Relaxed crystal structures

OsVF8 (P2/c), relaxed in r2SCAN+U:
{"group": "P2/c", "cell": {"a": 4.696, "b": 11.443, "c": 4.838, "beta": 88.66}, "sites": [["V", "2e", 0, 0.1707, 0.25], ["Os", "2f", 0.5, 0.6916, 0.25], ["F", "4g", 0.2274, 0.078, 0.0639], ["F", "4g", 0.2705, 0.1916, 0.5597], ["F", "4g", 0.2285, 0.306, 0.0592], ["F", "4g", 0.283, 0.4193, 0.5753]]}

RuVF8 (P2/c), relaxed in r2SCAN+U:
{"group": "P2/c", "cell": {"a": 4.665, "b": 11.314, "c": 4.807, "beta": 91.36}, "sites": [["Ru", "2e", 0, 0.1883, 0.25], ["V", "2f", 0.5, 0.6799, 0.25], ["F", "4g", 0.2226, 0.082, 0.0706], ["F", "4g", 0.2391, 0.3107, 0.0529], ["F", "4g", 0.2774, 0.1912, 0.5674], ["F", "4g", 0.2767, 0.4151, 0.568]]}

OsVF8 (C2/m), relaxed in r2SCAN+U:
{"group": "C2/m", "cell": {"a": 9.083, "b": 5.575, "c": 11.818, "beta": 102.9}, "sites": [["V", "4i", 0.0948, 0, 0.121], ["Os", "4i", 0.8081, 0, 0.3154], ["F", "4g", 0, 0.2213, 0], ["F", "4i", 0.2716, 0, 0.0831], ["F", "4i", 0.8974, 0, 0.1789], ["F", "8j", 0.1635, 0.2552, 0.2414], ["F", "4i", 0.7212, 0, 0.4417], ["F", "8j", 0.9415, 0.2385, 0.3775]]}

BaV2F6 (P63/mmc), relaxed in r2SCAN+U:
{"group": "P6_3/mmc", "cell": {"a": 5.751, "c": 10.197}, "sites": [["Ba", "2c", "1/3", "2/3", 0.25], ["V", "4f", "1/3", "2/3", 0.6141], ["F", "6g", 0.5, 0, 0], ["F", "6h", 0.8227, 0.6454, 0.25]]}

BaV2F6 (P63/mmc), relaxed in r2SCAN+U:
{"group": "P6_3/mmc", "cell": {"a": 5.881, "c": 9.379}, "sites": [["Ba", "2a", 0, 0, 0], ["V", "4f", "1/3", "2/3", 0.6175], ["F", "6g", 0.5, 0, 0], ["F", "6h", 0.8318, 0.6636, 0.25]]}

RaV2F6 (P63/mmc), relaxed in r2SCAN+U:
{"group": "P6_3/mmc", "cell": {"a": 5.955, "c": 9.464}, "sites": [["Ra", "2a", 0, 0, 0], ["V", "4f", "1/3", "2/3", 0.6162], ["F", "6g", 0.5, 0, 0], ["F", "6h", 0.8281, 0.6562, 0.25]]}
